Relaxed surfaces of ThZr2N4 (Cmcm)

Miller indices refer to the conventional cell with roughly a = 3.3 Å, b = 10.7 Å, c = 10.8 Å. A slab's termination, or an adsorbate's site, needn't be the most stable one. Unless it was free, the lattice is the bulk crystal's, which may come from another functional.

A (130) slab (40 N, 10 Th and 20 Zr atoms), relaxed in r2SCAN:
70
Lattice="7.2933 0 0 0 10.7694 0 0 0 27.0714" pbc="T T F"
N 0.312 2.692 7.815
Th 5.377 2.692 7.981
N 3.216 1.194 8.405
N 3.216 4.19 8.405
Zr 0.986 0.811 8.591
Zr 0.986 4.574 8.591
N 6.138 0.166 8.799
N 6.138 5.219 8.799
Zr 3.922 6.02 9.056
Zr 3.922 10.134 9.056
N 1.765 6.548 9.248
N 1.765 9.606 9.248
Th 7.224 8.077 9.296
N 4.867 8.077 9.399
N 5.428 2.692 10.235
Th 3.084 2.692 10.303
N 0.97 1.233 10.642
N 0.97 4.151 10.642
Zr 6.116 0.719 10.867
Zr 6.116 4.666 10.867
N 3.96 5.452 11.095
N 3.96 10.702 11.095
Zr 1.739 6.143 11.383
Zr 1.739 10.011 11.383
N 6.922 6.631 11.574
N 6.922 9.523 11.574
Th 4.868 8.077 11.796
N 2.51 8.077 11.988
N 3.198 2.692 12.668
Th 0.84 2.692 12.765
N 6.056 1.215 13.088
N 6.056 4.17 13.088
Zr 3.919 0.737 13.306
Zr 3.919 4.647 13.306
N 1.731 0 13.536
N 1.731 5.385 13.536
Zr 6.836 6.122 13.766
Zr 6.836 10.032 13.766
N 4.699 6.6 13.983
N 4.699 9.554 13.983
Th 2.621 8.077 14.306
N 0.264 8.077 14.403
N 0.952 2.692 15.083
Th 5.887 2.692 15.275
N 3.834 1.247 15.497
N 3.834 4.138 15.497
Zr 1.723 0.758 15.689
Zr 1.723 4.627 15.689
N 6.796 0.067 15.976
N 6.796 5.317 15.976
Zr 4.64 6.103 16.205
Zr 4.64 10.051 16.205
N 2.492 6.618 16.429
N 2.492 9.536 16.429
Th 0.378 8.077 16.769
N 5.327 8.077 16.836
N 5.888 2.692 17.672
N 1.697 1.164 17.824
Th 3.531 2.692 17.776
N 1.697 4.221 17.824
Zr 6.833 0.635 18.015
Zr 6.833 4.75 18.015
N 4.617 5.551 18.273
N 4.617 10.603 18.273
Zr 2.476 6.195 18.481
Zr 2.476 9.959 18.481
N 0.245 6.579 18.666
N 0.245 9.575 18.666
Th 5.378 8.077 19.091
N 3.15 8.077 19.256

A (131) slab (40 N, 10 Th and 20 Zr atoms), relaxed in r2SCAN with the first 27 atoms held:
70
Lattice="7.2933 0 0 2.225 11.0385 0 0 0 27.2595" pbc="T T F"
N 3.956 4.456 11.624
Zr 1.782 5.109 12.013
N 6.911 5.534 12.36
N 3.203 1.491 12.537
Th 0.87 1.471 12.625
N 8.294 10.999 12.602
Zr 6.13 10.466 12.733
N 3.956 9.71 12.805
Zr 9.075 8.953 12.877
Th 4.817 6.909 12.986
N 6.911 8.42 13.009
N 2.484 6.889 13.074
N 6.069 2.846 13.251
Zr 3.905 3.272 13.598
N 1.731 3.925 13.987
Zr 6.85 4.577 14.376
N 4.686 5.003 14.723
N 0.978 0.96 14.9
Th 5.938 0.94 14.988
N 6.069 10.467 14.965
Zr 3.905 9.934 15.097
Zr 6.85 8.422 15.241
N 9.024 9.178 15.169
Th 2.592 6.378 15.349
N 7.552 6.358 15.437
N 4.686 7.888 15.372
N 3.844 2.315 15.614
N 7.591 2.627 7.773
N 3.247 1.025 8.037
Th 5.346 2.69 7.963
Th 1.949 8.59 8.066
Zr 1.047 0.699 8.168
N 8.524 10.794 8.158
N 7.13 8.183 8.26
N 4.024 9.566 8.347
Zr 6.094 10.09 8.309
N 3.249 3.894 8.679
Zr 1.037 4.253 8.965
N 6.11 4.827 9.343
Zr 3.975 5.509 9.777
N 1.82 6.029 9.968
N 5.468 2.034 10.109
N 0.987 0.555 10.26
Th 3.141 2.005 10.269
Th 7.072 7.377 10.426
N 6.159 10.259 10.411
Zr 8.354 11.034 10.377
N 1.865 8.963 10.51
Zr 3.988 9.43 10.565
N 4.731 7.411 10.665
N 1.004 3.384 10.855
Zr 6.152 3.813 11.262
Zr 1.745 2.709 15.895
N 6.795 3.357 16.349
Zr 4.661 4.118 16.802
N 2.479 4.476 17.092
N 3.923 9.943 17.2
N 6.03 0.427 17.316
Zr 9.016 9.366 17.308
Th 3.658 0.358 17.444
N 6.873 8.681 17.394
Zr 4.645 7.872 17.471
N 2.507 7.443 17.559
N 5.349 5.912 17.716
Th 7.585 5.894 17.826
N 1.731 1.798 17.86
Zr 6.752 2.366 18.211
N 4.613 2.758 18.459
Zr 2.448 3.38 18.84
N 7.802 3.976 19.204

A (001) slab (16 N, 4 Th and 8 Zr atoms), relaxed in r2SCAN:
28
Lattice="3.2891 0 0 0 10.7427 0 0 0 26.3894" pbc="T T F"
N 1.645 5.038 7.867
Th 0 6.448 8.013
N 1.645 8.016 9.145
N 0 2.514 9.378
Zr 1.645 3.727 9.561
Zr 0 9.306 10.002
N 0 5.523 10.343
N 1.645 10.641 10.691
Zr 0 1.492 11.171
Zr 1.645 6.687 11.2
N 1.645 2.884 11.712
N 0 8.255 11.699
N 1.645 5.855 13.082
Th 0 4.184 13.184
Th 1.645 9.556 13.205
N 0 0.484 13.307
N 1.645 2.884 14.691
N 0 8.255 14.677
Zr 0 1.316 15.189
Zr 1.645 6.864 15.218
N 0 5.27 15.698
N 1.645 0.152 16.046
Zr 1.645 3.935 16.387
Zr 0 9.099 16.828
N 1.645 7.885 17.012
N 0 2.645 17.244
Th 1.645 1.077 18.376
N 0 10.409 18.523

A (110) slab (32 N, 8 Th and 16 Zr atoms), relaxed in r2SCAN:
56
Lattice="5.6175 0 0 0 10.7694 0 0 0 27.9142" pbc="T T F"
N 0.471 2.692 7.73
Zr 1.133 0.767 8.398
Zr 1.133 4.618 8.398
N 2.078 6.466 8.505
N 2.078 9.688 8.505
Th 4.114 2.692 8.967
Th 0.689 8.077 9.293
N 5.039 0.298 9.356
N 5.039 5.086 9.356
N 2.217 1.258 10.082
N 2.217 4.126 10.082
Zr 3.227 6.093 10.192
Zr 3.227 10.062 10.192
N 4.212 8.077 10.422
N 5.016 2.692 11.001
Zr 0.297 0.713 11.396
Zr 0.297 4.671 11.396
N 1.383 6.609 11.511
N 1.383 9.545 11.511
Th 2.953 2.692 12.125
N 4.153 5.393 12.408
N 4.153 10.761 12.408
Th 5.279 8.077 12.547
N 1.295 1.216 13.229
N 1.295 4.169 13.229
Zr 2.342 6.128 13.416
Zr 2.342 10.026 13.416
N 3.252 8.077 13.733
N 4.132 2.692 14.181
Zr 5.042 0.743 14.498
Zr 5.042 4.642 14.498
N 0.471 6.6 14.685
N 0.471 9.554 14.685
Th 2.105 2.692 15.367
N 3.23 0.008 15.507
N 3.23 5.376 15.507
Th 4.43 8.077 15.789
N 0.383 1.224 16.403
N 0.383 4.161 16.403
Zr 1.469 6.098 16.519
Zr 1.469 10.056 16.519
N 2.368 8.077 16.913
N 3.171 2.692 17.492
Zr 4.157 0.708 17.723
Zr 4.157 4.677 17.723
N 5.167 6.643 17.832
N 5.167 9.511 17.832
Th 1.077 2.692 18.621
N 2.345 5.683 18.558
N 2.345 10.471 18.558
Th 3.27 8.077 18.947
N 5.305 1.081 19.409
N 5.305 4.304 19.409
Zr 0.633 6.151 19.516
Zr 0.633 10.003 19.516
N 1.295 8.077 20.184
